Relaxed crystal structures

In7AlSb8 (F-43m), relaxed in r2SCAN+rVV10:
{"group": "F-43m", "cell": {"a": 12.947}, "sites": [["In", "4a", 0, 0, 0], ["In", "24g", 0.0008, 0.25, 0.25], ["Al", "4b", 0.5, 0.5, 0.5], ["Sb", "16e", 0.3792, 0.3792, 0.3792], ["Sb", "16e", 0.875, 0.875, 0.875]]}
